Relaxed point defects in OSr4Sb2 (I4/mmm)

Each is one defect in a periodic cell, named by the atoms that it adds and removes. Nearby atoms may have rearranged, and its site needn't be the most stable one. Unless it was free, the lattice is the bulk crystal's, which may come from another functional.

One O vacancy (O7Sb16Sr32, charge +1, atomic moments summing to 0.2 μB), loosely relaxed in r2SCAN+rVV10:
55
Lattice="-9.9145 0 0 0 -9.9145 0 -4.9573 -4.9573 17.2128" pbc="T T T"
O -4.962 -9.914 0.004
Sr -7.421 -4.956 -0.001
O -4.962 -4.957 0.001
O -0.005 -4.957 0
Sb -2.469 -7.451 2.379
Sb -7.452 -7.449 2.374
Sb -7.457 -2.463 2.378
Sb -2.471 -2.465 2.376
Sr -4.962 -9.916 2.949
Sr -9.916 -4.958 2.948
Sr -4.961 -4.957 2.918
Sr -9.917 -9.914 3.111
Sr -7.435 -7.428 5.736
Sr -2.491 -7.428 5.737
Sr -7.436 -2.484 5.737
Sr -2.491 -2.484 5.736
Sb -4.962 -9.914 6.231
Sb -9.918 -4.958 6.232
Sb -4.96 -4.957 6.218
Sb -9.921 -9.913 6.3
Sr -4.961 -12.386 8.598
Sr -7.434 -9.913 8.613
Sr -2.489 -9.914 8.613
Sr -9.919 -7.43 8.613
O -7.44 -7.434 8.606
Sr -4.962 -7.441 8.599
O -2.483 -7.436 8.606
Sr -7.445 -4.956 8.599
Sr -2.476 -4.957 8.599
Sr -9.919 -2.484 8.613
O -7.44 -2.477 8.605
O -2.483 -2.478 8.607
Sb -4.961 -4.957 10.909
Sb -9.918 -9.913 10.995
Sb -4.958 -9.914 10.979
Sb -9.915 -4.958 10.979
Sr -12.389 -12.387 11.476
Sr -7.444 -12.386 11.476
Sr -12.388 -7.443 11.474
Sr -7.444 -7.443 11.476
Sr -4.966 -4.955 14.105
Sr -9.921 -9.914 14.296
Sr -4.965 -9.914 14.267
Sr -9.92 -4.954 14.267
Sb -12.411 -12.405 14.836
Sb -7.428 -12.406 14.833
Sb -12.412 -7.417 14.832
Sb -7.428 -7.421 14.835
Sr -7.537 -14.869 17.21
Sr -9.92 -12.373 17.211
Sr -4.964 -12.296 17.21
Sr -7.461 -9.914 17.209
Sr -9.919 -7.455 17.211
Sr -4.962 -7.532 17.21
Sr -12.302 -4.957 17.211

One Sb vacancy (O8Sb15Sr32, charge +3), loosely relaxed in r2SCAN+rVV10:
55
Lattice="-9.9145 0 0 0 -9.9145 0 -4.9573 -4.9573 17.2128" pbc="T T T"
Sr -7.425 -9.914 0.015
Sr -2.498 -9.914 0.011
Sr -9.918 -7.42 0.018
Sr -0.003 -2.493 0.013
Sr -4.961 -7.436 0.056
Sr -7.438 -4.958 0.059
Sr -2.481 -4.958 0.053
Sr -4.96 -2.478 0.053
O -9.919 -9.914 0.164
O -4.96 -4.956 0.188
Sb -7.467 -7.468 2.416
Sb -2.454 -7.469 2.414
Sb -7.469 -2.448 2.412
Sb -2.457 -2.45 2.412
Sr -9.911 -9.911 2.684
Sr -4.959 -4.961 2.805
Sr -4.958 -9.91 2.906
Sr -9.913 -4.958 2.892
Sr -7.282 -7.28 5.691
Sr -2.638 -7.275 5.679
Sr -7.275 -2.641 5.678
Sr -2.634 -2.636 5.696
Sb -4.953 -9.915 6.224
Sb -9.909 -4.956 6.224
Sb -4.954 -4.956 6.237
O -2.432 -2.44 8.244
O -7.47 -7.475 8.254
O -2.438 -7.473 8.264
O -7.465 -2.445 8.268
Sr -7.324 -9.915 8.637
Sr -2.582 -9.915 8.637
Sr -4.954 -7.429 8.594
Sr -9.91 -7.327 8.639
Sr -7.424 -4.958 8.593
Sr -2.483 -4.959 8.589
Sr -9.909 -2.588 8.634
Sr -4.953 -2.488 8.589
Sb -9.915 -9.921 10.804
Sb -4.954 -4.958 10.949
Sb -4.956 -9.918 10.991
Sb -9.914 -4.96 10.989
Sr -12.405 -12.415 11.66
Sr -7.41 -12.42 11.664
Sr -12.41 -7.416 11.661
Sr -7.413 -7.421 11.662
Sr -9.918 -9.915 14.3
Sr -4.965 -4.956 14.345
Sr -4.964 -9.914 14.404
Sr -9.916 -4.955 14.414
Sb -12.387 -12.374 14.895
Sb -7.447 -12.378 14.89
Sb -12.385 -7.447 14.888
Sb -7.45 -7.448 14.889
O -4.959 -9.913 17.21
O -9.919 -4.957 17.17

One Sb vacancy (O8Sb15Sr32, charge -3), relaxed in r2SCAN+rVV10:
55
Lattice="-9.9145 0 0 0 -9.9145 0 -4.9573 -4.9573 17.2128" pbc="T T T"
Sr -9.918 -7.468 0.024
Sr -4.96 -7.438 0.029
Sr -2.48 -4.955 0.036
O -0.007 -4.951 0.001
Sr -4.962 -2.464 0.033
Sr -0.006 -2.438 0.014
Sr -7.447 -4.95 0.05
O -4.962 -4.952 0.273
Sb -7.487 -7.495 2.383
Sb -2.455 -7.483 2.363
Sb -7.483 -2.41 2.379
Sb -2.453 -2.412 2.38
Sr -4.958 -4.956 2.851
Sr -9.917 -4.94 2.939
Sr -4.961 -9.913 3.025
Sr -9.895 -9.947 3.723
Sr -2.535 -7.376 5.623
Sr -7.336 -7.341 5.741
Sr -7.386 -2.534 5.682
Sr -2.568 -2.579 5.753
Sb -4.957 -9.894 6.225
Sb -9.917 -4.991 6.199
Sb -4.952 -4.975 6.222
O -2.483 -2.493 8.415
Sr -12.364 -9.923 8.516
Sr -7.448 -9.92 8.531
Sr -9.911 -7.457 8.539
Sr -9.91 -2.471 8.507
Sr -4.954 -12.384 8.605
Sr -4.94 -7.455 8.627
O -7.421 -7.429 8.556
Sr -12.372 -4.97 8.611
Sr -7.445 -4.957 8.614
O -7.429 -12.4 8.678
O -12.387 -7.441 8.807
Sb -9.906 -9.942 10.918
Sb -4.944 -9.935 10.96
Sb -9.909 -4.956 10.962
Sb -4.947 -4.953 10.968
Sr -7.463 -12.373 11.427
Sr -12.359 -7.466 11.412
Sr -12.362 -12.383 11.501
Sr -7.448 -7.461 11.452
Sr -9.923 -9.896 14.177
Sr -4.964 -9.907 14.309
Sr -4.972 -4.947 14.307
Sr -9.917 -4.953 14.355
Sb -12.377 -12.327 14.834
Sb -7.461 -12.343 14.809
Sb -12.366 -7.481 14.818
Sb -7.469 -7.473 14.812
O -4.961 -4.954 16.76
O -9.918 -4.951 17.009
Sr -12.428 -4.955 17.201
Sr -7.408 -4.954 17.206

One Sb vacancy (O8Sb15Sr32, charge +1), loosely relaxed in r2SCAN+rVV10:
55
Lattice="-9.9145 0 0 0 -9.9145 0 -4.9573 -4.9573 17.2128" pbc="T T T"
Sr -7.437 -9.918 0.038
Sr -2.478 -9.921 0.033
Sr -9.916 -7.439 0.034
Sr -4.959 -7.44 0.025
Sr -7.437 -4.96 0.033
Sr -2.477 -4.958 0.028
Sr -9.916 -2.48 0.04
Sr -4.957 -2.481 0.032
O -4.957 -0.004 0.012
O -9.914 -4.959 0.067
O -4.957 -4.96 0.138
O -9.916 -9.918 0.221
Sb -7.44 -7.447 2.395
Sb -2.481 -7.445 2.387
Sb -7.439 -2.479 2.386
Sb -2.476 -2.478 2.394
Sr -4.959 -4.955 2.848
Sr -9.911 -9.924 2.886
Sr -4.958 -9.923 2.902
Sr -9.912 -4.956 2.895
Sr -7.381 -7.371 5.726
Sr -2.545 -7.359 5.69
Sr -7.37 -2.55 5.693
Sr -2.537 -2.539 5.727
Sb -4.953 -9.9 6.224
Sb -9.914 -4.96 6.218
Sb -4.957 -4.962 6.219
O -2.463 -2.466 8.327
O -7.445 -7.443 8.397
O -7.439 -2.469 8.424
O -2.473 -7.441 8.464
Sr -7.426 -9.915 8.562
Sr -2.486 -9.909 8.559
Sr -9.917 -7.421 8.561
Sr -4.956 -7.431 8.602
Sr -2.475 -4.954 8.594
Sr -7.437 -4.95 8.593
Sr -9.911 -2.487 8.551
Sr -4.954 -2.475 8.593
Sb -9.922 -9.92 10.921
Sb -4.954 -9.914 10.966
Sb -9.913 -4.952 10.973
Sb -4.952 -4.952 10.964
Sr -12.389 -7.433 11.543
Sr -12.391 -12.393 11.583
Sr -7.434 -12.391 11.559
Sr -7.432 -7.434 11.557
Sr -9.914 -9.917 14.304
Sr -4.962 -9.919 14.345
Sr -4.963 -4.96 14.286
Sr -9.913 -4.96 14.359
Sb -12.398 -12.394 14.866
Sb -7.435 -12.396 14.852
Sb -12.399 -7.439 14.851
Sb -7.432 -7.441 14.854

One Sb vacancy (O8Sb15Sr32, charge -1, atomic moments summing to 0.4 μB), relaxed in r2SCAN+rVV10:
55
Lattice="-9.9145 0 0 0 -9.9145 0 -4.9573 -4.9573 17.2128" pbc="T T T"
Sr -7.469 -9.916 0.015
Sr -2.448 -9.914 0.015
Sr -9.918 -7.47 0.029
Sr -4.959 -7.442 0.017
Sr -7.444 -4.956 0.022
Sr -2.475 -4.955 0.02
Sr -4.958 -2.472 0.013
Sr -9.916 -2.445 0.025
O -4.96 -4.956 0.189
Sb -7.462 -7.474 2.4
Sb -2.459 -7.468 2.376
Sb -7.459 -2.442 2.384
Sb -2.455 -2.442 2.398
Sr -4.958 -4.954 2.842
Sr -9.913 -4.952 2.935
Sr -4.954 -9.918 2.979
Sr -9.911 -9.927 3.682
Sr -7.358 -7.355 5.746
Sr -2.556 -7.357 5.678
Sr -7.367 -2.554 5.715
Sr -2.554 -2.559 5.76
Sb -4.958 -9.899 6.232
Sb -9.914 -4.976 6.219
Sb -4.958 -4.967 6.23
O -2.476 -2.478 8.42
Sr -7.443 -9.922 8.513
Sr -2.465 -9.91 8.506
Sr -9.919 -7.447 8.518
O -7.435 -7.436 8.546
Sr -9.907 -2.473 8.497
O -7.431 -2.483 8.546
Sr -4.955 -12.386 8.598
Sr -4.952 -7.444 8.615
Sr -12.381 -4.958 8.603
Sr -7.443 -4.955 8.608
O -12.392 -7.434 8.659
Sb -9.913 -9.927 10.904
Sb -4.954 -9.925 10.965
Sb -9.914 -4.945 10.967
Sb -4.95 -4.946 10.964
Sr -12.376 -12.383 11.533
Sr -7.449 -12.38 11.486
Sr -12.374 -7.45 11.454
Sr -7.447 -7.448 11.483
Sr -9.916 -9.91 14.23
Sr -4.961 -9.911 14.342
Sr -4.962 -4.961 14.333
Sr -9.915 -4.96 14.368
Sb -12.369 -12.358 14.837
Sb -7.464 -12.356 14.825
Sb -12.367 -7.474 14.818
Sb -7.461 -7.472 14.821
O -4.959 -4.958 16.806
O -9.916 -4.957 17.072
O -4.959 -9.914 17.182

One Sb vacancy (O8Sb15Sr32, charge +2, atomic moments summing to 0.2 μB), relaxed in r2SCAN+rVV10:
55
Lattice="-9.9145 0 0 0 -9.9145 0 -4.9573 -4.9573 17.2128" pbc="T T T"
Sr -7.431 -9.916 0.022
Sr -2.489 -9.916 0.022
Sr -9.916 -7.431 0.027
Sr -4.96 -7.439 0.037
Sr -7.44 -4.959 0.041
Sr -2.479 -4.96 0.041
Sr -9.918 -2.488 0.025
Sr -4.96 -2.478 0.037
O -4.96 -4.958 0.149
O -9.917 -9.917 0.187
Sb -7.45 -7.457 2.409
Sb -2.467 -7.457 2.406
Sb -7.454 -2.461 2.406
Sb -2.471 -2.464 2.408
Sr -9.916 -9.918 2.774
Sr -4.957 -4.96 2.835
Sr -4.956 -9.915 2.933
Sr -9.913 -4.959 2.915
Sr -7.314 -7.311 5.724
Sr -2.605 -7.307 5.706
Sr -7.309 -2.605 5.706
Sr -2.599 -2.599 5.725
Sb -4.953 -9.911 6.218
Sb -9.911 -4.955 6.216
Sb -4.955 -4.957 6.223
O -7.456 -7.458 8.302
O -2.455 -7.456 8.314
O -7.453 -2.457 8.313
O -2.451 -2.454 8.302
Sr -7.377 -9.915 8.598
Sr -2.532 -9.911 8.6
Sr -9.913 -7.378 8.599
Sr -4.954 -7.427 8.585
Sr -7.424 -4.956 8.585
Sr -2.484 -4.958 8.584
Sr -9.909 -2.535 8.599
Sr -4.955 -2.486 8.584
Sb -9.912 -9.915 10.872
Sb -4.956 -9.915 10.969
Sb -9.914 -4.956 10.968
Sb -4.955 -4.957 10.963
Sr -12.394 -12.4 11.64
Sr -7.426 -12.4 11.637
Sr -12.395 -7.43 11.635
Sr -7.427 -7.432 11.638
Sr -9.919 -9.916 14.316
Sr -4.962 -4.957 14.317
Sr -4.96 -9.915 14.401
Sr -9.918 -4.957 14.41
Sb -12.395 -12.386 14.873
Sb -7.438 -12.386 14.873
Sb -12.393 -7.442 14.871
Sb -7.438 -7.442 14.871
O -9.917 -4.959 17.134
O -4.96 -9.917 17.182

One Sb vacancy (O8Sb15Sr32, charge -2, atomic moments summing to 0.2 μB), relaxed in r2SCAN+rVV10:
55
Lattice="-9.9145 0 0 0 -9.9145 0 -4.9573 -4.9573 17.2128" pbc="T T T"
Sr -7.468 -9.91 0.006
Sr -2.451 -9.913 0.001
Sr -9.918 -7.468 0.032
Sr -4.96 -7.44 0.021
O -9.918 -4.954 0.028
Sr -7.444 -4.955 0.022
Sr -2.478 -4.953 0.019
Sr -4.96 -2.467 0.021
Sr -9.919 -2.442 0.029
O -4.963 -4.953 0.233
Sb -7.467 -7.478 2.386
Sb -2.463 -7.466 2.356
Sb -7.466 -2.426 2.382
Sb -2.458 -2.43 2.385
Sr -4.96 -4.952 2.832
Sr -9.914 -4.949 2.911
Sr -4.94 -9.917 3.025
Sr -9.926 -9.927 3.709
Sr -2.551 -7.376 5.635
Sr -7.335 -7.346 5.724
Sr -7.381 -2.535 5.694
Sr -2.563 -2.55 5.755
Sb -9.915 -4.979 6.208
Sb -4.956 -4.962 6.231
Sb -4.979 -9.896 6.257
Sr -7.444 -9.924 8.535
Sr -2.456 -9.919 8.51
Sr -9.909 -7.451 8.517
Sr -9.908 -2.486 8.509
O -2.482 -2.488 8.461
Sr -4.957 -12.386 8.618
Sr -4.945 -7.452 8.632
O -7.428 -7.434 8.599
Sr -12.375 -4.969 8.607
Sr -7.441 -4.957 8.623
O -7.428 -12.404 8.651
O -12.384 -7.444 8.743
Sb -9.915 -9.938 10.901
Sb -4.945 -9.93 10.953
Sb -9.91 -4.956 10.959
Sb -4.944 -4.953 10.96
Sr -7.448 -12.382 11.446
Sr -12.372 -7.449 11.417
Sr -7.446 -7.443 11.449
Sr -12.379 -12.387 11.494
Sr -9.916 -9.908 14.18
Sr -4.964 -9.907 14.295
Sr -4.961 -4.956 14.315
Sr -9.919 -4.954 14.353
Sb -7.458 -12.351 14.817
Sb -12.374 -12.345 14.83
Sb -12.37 -7.483 14.821
Sb -7.46 -7.477 14.817
O -4.96 -4.957 16.79
O -9.916 -4.954 17.021

One interstitial O atom (O9Sb16Sr32, charge -2), relaxed in r2SCAN+rVV10:
57
Lattice="-9.9145 0 0 0 -9.9145 0 -4.9573 -4.9573 17.2128" pbc="T T T"
Sr -7.434 -4.961 0.056
Sb -2.479 -7.615 2.157
Sb -2.478 -2.307 2.154
Sb -7.436 -7.465 2.332
Sb -7.432 -2.457 2.331
Sr -9.939 -9.921 2.922
Sr -4.927 -9.917 2.921
Sr -10.338 -4.96 3.091
Sr -4.532 -4.957 3.087
O -2.478 -4.957 4.267
Sr -2.481 -2.91 5.449
Sr -2.476 -7.006 5.453
Sr -7.437 -7.405 5.634
Sr -7.441 -2.505 5.636
Sb -9.89 -9.907 6.219
Sb -4.984 -9.911 6.224
Sb -9.744 -4.954 6.393
Sb -5.129 -4.958 6.393
Sr -2.479 -9.915 8.504
Sr -9.919 -12.381 8.633
Sr -4.954 -12.383 8.633
Sr -7.436 -9.914 8.635
Sr -9.918 -7.446 8.633
Sr -4.954 -7.447 8.635
Sr -12.392 -4.957 8.719
Sr -7.437 -4.957 8.76
O -12.394 -12.397 8.857
O -7.437 -12.373 8.862
O -7.437 -7.454 8.865
O -12.394 -7.433 8.856
Sb -9.926 -9.915 10.965
Sb -4.945 -9.915 10.962
Sb -9.933 -4.955 11.007
Sb -4.94 -4.958 11
Sr -12.391 -7.48 11.448
Sr -12.393 -12.35 11.451
Sr -7.435 -12.359 11.465
Sr -7.434 -7.47 11.463
Sr -9.951 -9.916 14.308
Sr -4.921 -9.915 14.31
Sr -9.943 -4.958 14.294
Sr -4.929 -4.958 14.297
Sb -7.434 -12.379 14.75
Sb -7.432 -7.453 14.748
Sb -12.393 -12.378 14.796
Sb -12.39 -7.452 14.796
O -9.911 -9.916 16.911
O -4.957 -9.917 16.913
O -9.934 -4.959 16.879
O -4.934 -4.96 16.884
Sr -7.434 -9.915 17.037
Sr -7.434 -4.959 16.985
Sr -9.923 -12.393 17.125
Sr -4.948 -12.394 17.126
Sr -9.92 -7.439 17.129
Sr -4.948 -7.44 17.128
Sr -12.391 -4.958 17.129

One interstitial O atom (O9Sb16Sr32, charge -3, atomic moments summing to 0.2 μB), relaxed in r2SCAN+rVV10:
57
Lattice="-9.9145 0 0 0 -9.9145 0 -4.9573 -4.9573 17.2128" pbc="T T T"
Sr -7.429 -4.954 0.059
Sb -2.512 -7.608 2.123
Sb -2.468 -2.301 2.162
Sb -7.396 -7.464 2.292
Sb -7.427 -2.446 2.33
Sr -4.924 -9.914 2.937
Sr -9.954 -9.799 2.987
Sr -10.313 -5.042 3.125
Sr -4.512 -4.97 3.107
O -2.465 -4.971 4.273
Sr -2.396 -7.041 5.415
Sr -2.471 -2.918 5.43
Sr -7.555 -7.397 5.56
Sr -7.441 -2.5 5.613
Sb -5 -9.915 6.225
Sb -9.894 -9.948 6.259
Sb -5.139 -4.966 6.381
Sb -9.749 -4.918 6.428
Sr -2.484 -9.92 8.49
Sr -4.956 -12.383 8.618
Sr -7.439 -9.912 8.618
Sr -9.92 -7.452 8.646
Sr -4.963 -7.452 8.588
Sr -9.916 -12.377 8.662
Sr -12.393 -4.96 8.703
Sr -7.435 -4.958 8.767
O -12.401 -12.397 8.87
O -7.427 -12.37 8.899
O -7.443 -7.457 8.897
O -12.397 -7.438 8.857
Sb -9.93 -9.913 10.982
Sb -4.944 -9.911 10.965
Sb -9.934 -4.964 11.014
Sb -4.941 -4.962 11.006
Sr -12.4 -12.358 11.444
Sr -12.404 -7.472 11.442
Sr -7.425 -12.356 11.457
Sr -7.425 -7.469 11.457
Sr -9.947 -9.907 14.312
Sr -4.919 -9.901 14.319
Sr -9.95 -4.97 14.296
Sr -4.921 -4.97 14.298
Sb -7.428 -12.376 14.735
Sb -7.429 -7.457 14.749
Sb -12.395 -12.375 14.777
Sb -12.399 -7.451 14.791
O -9.907 -9.91 16.894
O -4.953 -9.914 16.906
O -9.936 -4.968 16.853
O -4.933 -4.953 16.858
Sr -7.434 -4.957 16.999
Sr -9.925 -12.394 17.107
Sr -4.944 -12.391 17.117
Sr -7.43 -9.916 17.068
Sr -9.922 -7.439 17.141
Sr -12.392 -4.955 17.139
Sr -14.856 -7.431 17.173

One interstitial Sb atom (O8Sb17Sr32, charge +1), loosely relaxed in r2SCAN+rVV10:
57
Lattice="-9.9145 0 0 0 -9.9145 0 -4.9573 -4.9573 17.2128" pbc="T T T"
Sr -2.36 -4.965 0.138
O -9.752 -4.961 0.19
O -4.864 -4.961 0.156
Sb -7.309 -7.58 2.336
Sb -7.301 -2.337 2.338
Sb -2.482 -7.695 2.378
Sb -2.48 -2.258 2.376
Sr -9.118 -4.949 2.696
Sr -5.123 -4.946 2.898
Sr -9.833 -9.924 3.007
Sr -4.993 -9.916 3.044
Sb -2.029 -4.976 3.661
Sr -7.5 -7.464 5.761
Sr -2.67 -7.499 5.823
Sr -7.499 -2.44 5.772
Sr -2.662 -2.409 5.818
Sb -10.005 -4.953 6.134
Sb -10.01 -9.903 6.248
Sb -5.075 -9.91 6.287
Sb -5.175 -4.956 6.27
O -2.585 -7.432 8.438
O -2.584 -2.476 8.429
O -7.548 -2.477 8.521
Sr -10.017 -12.378 8.576
Sr -7.538 -9.911 8.623
Sr -2.581 -9.912 8.625
Sr -10.019 -7.443 8.575
O -7.549 -7.43 8.554
Sr -5.069 -7.42 8.619
Sr -7.54 -4.954 8.624
Sr -2.595 -4.954 8.564
Sr -5.067 -2.489 8.617
Sb -10.017 -4.955 10.937
Sb -10.008 -9.912 10.961
Sb -5.033 -9.916 10.965
Sb -5.033 -4.956 10.981
Sr -12.454 -12.403 11.536
Sr -7.505 -12.403 11.533
Sr -12.453 -7.424 11.536
Sr -7.506 -7.428 11.522
Sr -9.803 -9.914 14.238
Sr -4.941 -9.915 14.232
Sr -9.881 -4.959 14.313
Sr -4.909 -4.959 14.338
Sb -12.332 -12.355 14.806
Sb -7.361 -12.322 14.843
Sb -12.336 -7.473 14.804
Sb -7.361 -7.511 14.838
O -9.851 -4.961 16.84
O -4.89 -4.962 16.927
Sr -12.261 -9.921 17.036
Sr -12.316 -4.961 17.1
Sr -7.378 -4.966 17.067
Sr -14.791 -12.413 17.199
Sr -9.836 -12.412 17.178
Sr -14.79 -7.425 17.195
Sr -9.837 -7.427 17.17

One interstitial Sb atom (O8Sb17Sr32, charge +3), relaxed in r2SCAN+rVV10:
57
Lattice="-9.9145 0 0 0 -9.9145 0 -4.9573 -4.9573 17.2128" pbc="T T T"
Sr -2.478 -4.968 0.042
O -9.889 -4.968 0.115
O -4.979 -4.963 0.126
O -9.938 -9.924 0.221
O -4.933 -9.923 0.231
Sb -7.432 -7.483 2.331
Sb -7.439 -2.45 2.331
Sb -2.473 -7.425 2.441
Sb -2.472 -2.515 2.441
Sr -9.559 -4.975 2.687
Sr -5.312 -4.962 2.691
Sr -9.838 -9.921 2.854
Sr -5.03 -9.923 2.852
Sb -2.481 -4.958 4.28
Sr -7.438 -7.502 5.697
Sr -7.438 -2.396 5.698
Sr -2.469 -7.785 5.859
Sr -2.485 -2.114 5.864
Sb -9.944 -4.946 6.107
Sb -4.932 -4.942 6.108
Sb -9.874 -9.91 6.214
Sb -4.991 -9.901 6.216
O -7.434 -7.401 8.293
O -7.436 -2.496 8.301
O -2.476 -7.453 8.432
O -2.481 -2.45 8.429
Sr -2.481 -4.951 8.504
Sr -9.902 -12.371 8.56
Sr -4.971 -12.368 8.562
Sr -7.436 -9.907 8.551
Sr -9.901 -7.446 8.561
Sr -4.968 -7.445 8.557
Sr -7.434 -4.95 8.556
Sr -12.391 -9.909 8.736
Sb -9.897 -4.955 10.885
Sb -4.975 -4.952 10.887
Sb -9.889 -9.91 10.958
Sb -4.99 -9.907 10.957
Sr -12.391 -12.414 11.511
Sr -12.39 -7.41 11.511
Sr -7.434 -12.388 11.575
Sr -7.431 -7.437 11.577
Sr -9.893 -9.918 14.246
Sr -9.921 -4.961 14.191
Sr -4.958 -4.964 14.195
Sr -4.982 -9.921 14.25
Sb -12.387 -12.426 14.803
Sb -12.393 -7.41 14.805
Sb -7.436 -12.412 14.869
Sb -7.437 -7.429 14.874
Sr -12.391 -9.924 17.027
Sr -14.854 -12.415 17.196
Sr -9.929 -12.412 17.204
Sr -14.855 -7.433 17.196
Sr -9.931 -7.432 17.199
Sr -12.393 -4.964 17.202
Sr -7.437 -4.963 17.2

One interstitial Sb atom (O8Sb17Sr32, charge -1), loosely relaxed in r2SCAN+rVV10:
57
Lattice="-9.9145 0 0 0 -9.9145 0 -4.9573 -4.9573 17.2128" pbc="T T T"
Sr -4.727 -7.381 0.25
Sr -0.23 -7.39 0.25
Sb -7.433 -2.429 2.328
Sb -2.475 -2.428 2.334
Sb -7.437 -7.396 2.449
Sb -2.472 -8.778 2.591
Sb -2.481 -5.952 2.605
Sr -9.65 -10.079 3.139
Sr -5.214 -10.062 3.099
Sr -9.637 -4.731 3.11
Sr -5.233 -4.713 3.136
Sr -2.478 -7.386 5.529
Sr -2.48 -2.451 5.613
Sr -7.437 -7.397 5.894
Sr -7.441 -2.436 5.954
Sb -4.949 -9.894 6.344
Sb -9.93 -4.902 6.343
Sb -9.928 -9.892 6.352
Sb -4.951 -4.902 6.36
O -7.436 -12.356 8.495
O -7.436 -7.399 8.507
Sr -9.928 -12.356 8.704
Sr -4.945 -12.355 8.707
Sr -12.392 -9.874 8.69
Sr -7.436 -9.878 8.698
Sr -9.933 -7.397 8.677
Sr -4.938 -7.399 8.676
Sr -12.39 -4.92 8.695
Sr -7.438 -4.919 8.695
O -12.394 -12.354 8.887
O -12.393 -7.396 8.91
Sb -9.88 -9.881 11.022
Sb -4.991 -9.884 11.022
Sb -9.879 -4.918 11.027
Sb -4.99 -4.923 11.022
Sr -12.389 -12.356 11.514
Sr -12.389 -7.399 11.521
Sr -7.434 -7.401 11.573
Sr -7.433 -12.359 11.653
Sr -9.965 -9.931 14.359
Sr -4.913 -9.934 14.368
Sr -9.964 -4.842 14.366
Sr -4.911 -4.842 14.365
Sb -7.436 -7.381 14.729
Sb -12.395 -12.346 14.823
Sb -12.393 -7.382 14.819
Sb -7.44 -12.342 14.887
O -9.947 -9.864 16.867
O -4.925 -9.863 16.883
O -9.948 -4.913 16.888
O -4.924 -4.913 16.878
Sr -7.437 -9.69 16.975
Sr -7.434 -5.084 16.975
Sr -12.394 -14.707 17.105
Sr -12.391 -9.983 17.097
Sr -14.818 -7.386 17.13
Sr -9.967 -7.391 17.128

One interstitial Sb atom (O8Sb17Sr32, charge -3, atomic moments summing to 0.5 μB), relaxed in r2SCAN+rVV10:
57
Lattice="-9.9145 0 0 0 -9.9145 0 -4.9573 -4.9573 17.2128" pbc="T T T"
Sr -4.75 -2.502 0.215
Sr -0.25 -2.505 0.215
Sb -7.45 -7.463 2.214
Sb -2.493 -7.46 2.286
Sb -7.454 -2.509 2.313
Sb -2.497 -3.932 2.549
Sb -2.497 -1.064 2.554
Sr -9.575 -9.772 3.141
Sr -5.333 -9.775 3.141
Sr -9.58 -5.159 3.136
Sr -5.328 -5.163 3.139
Sr -2.502 -2.506 5.47
Sr -2.504 -7.47 5.553
Sr -7.458 -7.465 5.743
Sr -7.459 -2.512 5.668
Sb -4.953 -9.931 6.35
Sb -9.974 -4.998 6.348
Sb -4.95 -4.994 6.348
Sb -9.976 -9.938 6.35
Sr -7.46 -9.944 8.621
Sr -9.948 -7.469 8.642
Sr -4.969 -7.469 8.642
Sr -7.458 -4.993 8.622
Sr -9.953 -2.512 8.627
Sr -4.965 -2.51 8.627
O -7.46 -12.425 8.736
Sr -2.504 -9.949 8.661
O -7.459 -7.468 8.69
Sr -2.502 -4.988 8.658
O -12.417 -12.425 8.913
O -12.416 -7.468 8.881
Sb -9.912 -9.942 10.978
Sb -5.002 -9.943 10.98
Sb -9.914 -4.995 10.977
Sb -5.001 -4.999 10.979
Sr -7.459 -12.427 11.427
Sr -12.417 -12.425 11.472
Sr -12.415 -7.469 11.459
Sr -7.458 -7.471 11.492
Sr -9.961 -9.881 14.296
Sr -4.951 -9.879 14.297
Sr -9.963 -5.045 14.296
Sr -4.953 -5.045 14.295
Sb -7.456 -12.418 14.657
Sb -12.415 -7.461 14.749
Sb -12.413 -12.418 14.765
Sb -7.459 -7.461 14.813
O -9.959 -9.941 16.776
O -4.952 -9.942 16.776
O -9.96 -4.98 16.776
O -4.953 -4.982 16.774
Sr -7.457 -14.717 16.927
Sr -7.456 -10.123 16.928
Sr -12.412 -9.817 17.027
Sr -12.414 -5.103 17.026
Sr -14.825 -12.42 17.102
Sr -10.004 -12.418 17.103

One interstitial Sb atom (O8Sb17Sr32, charge +2, atomic moments summing to 0.4 μB), relaxed in r2SCAN+rVV10:
57
Lattice="-9.9145 0 0 0 -9.9145 0 -4.9573 -4.9573 17.2128" pbc="T T T"
Sr -2.402 -4.961 0.108
O -9.798 -4.961 0.199
O -4.902 -4.959 0.227
Sb -7.351 -7.555 2.332
Sb -7.345 -2.363 2.335
Sb -2.424 -7.597 2.401
Sb -2.427 -2.332 2.4
Sr -9.289 -4.958 2.684
Sr -5.218 -4.952 2.819
Sr -9.803 -9.92 3.003
Sr -5 -9.916 3.01
Sb -2.195 -4.967 3.891
Sr -7.475 -7.475 5.757
Sr -7.473 -2.436 5.763
Sr -2.617 -7.625 5.865
Sr -2.617 -2.29 5.858
Sb -10.01 -4.955 6.101
Sb -5.102 -4.956 6.22
Sb -9.989 -9.911 6.252
Sb -5.052 -9.91 6.273
O -7.521 -7.422 8.403
O -2.556 -7.444 8.435
O -7.522 -2.489 8.385
O -2.558 -2.468 8.429
Sr -2.574 -4.955 8.546
Sr -9.984 -12.378 8.581
Sr -7.511 -9.913 8.595
Sr -9.983 -7.448 8.583
Sr -5.046 -7.426 8.608
Sr -7.498 -4.956 8.606
Sr -5.046 -2.485 8.608
Sr -2.555 -9.915 8.687
Sb -9.962 -9.916 10.947
Sb -9.976 -4.955 10.926
Sb -5.036 -9.916 10.957
Sb -5.025 -4.956 10.962
Sr -12.439 -12.426 11.538
Sr -12.437 -7.405 11.536
Sr -7.482 -12.41 11.58
Sr -7.48 -7.423 11.569
Sr -9.838 -9.914 14.2
Sr -4.949 -9.915 14.214
Sr -9.887 -4.958 14.326
Sr -4.917 -4.96 14.33
Sb -12.335 -12.358 14.801
Sb -12.341 -7.469 14.802
Sb -7.384 -12.327 14.863
Sb -7.385 -7.505 14.858
O -9.853 -4.959 16.919
O -4.909 -4.96 16.933
Sr -12.297 -9.917 17.043
Sr -12.335 -4.959 17.118
Sr -7.383 -4.961 17.091
Sr -14.796 -12.41 17.174
Sr -9.863 -12.402 17.186
Sr -14.797 -7.424 17.175
Sr -9.864 -7.431 17.18
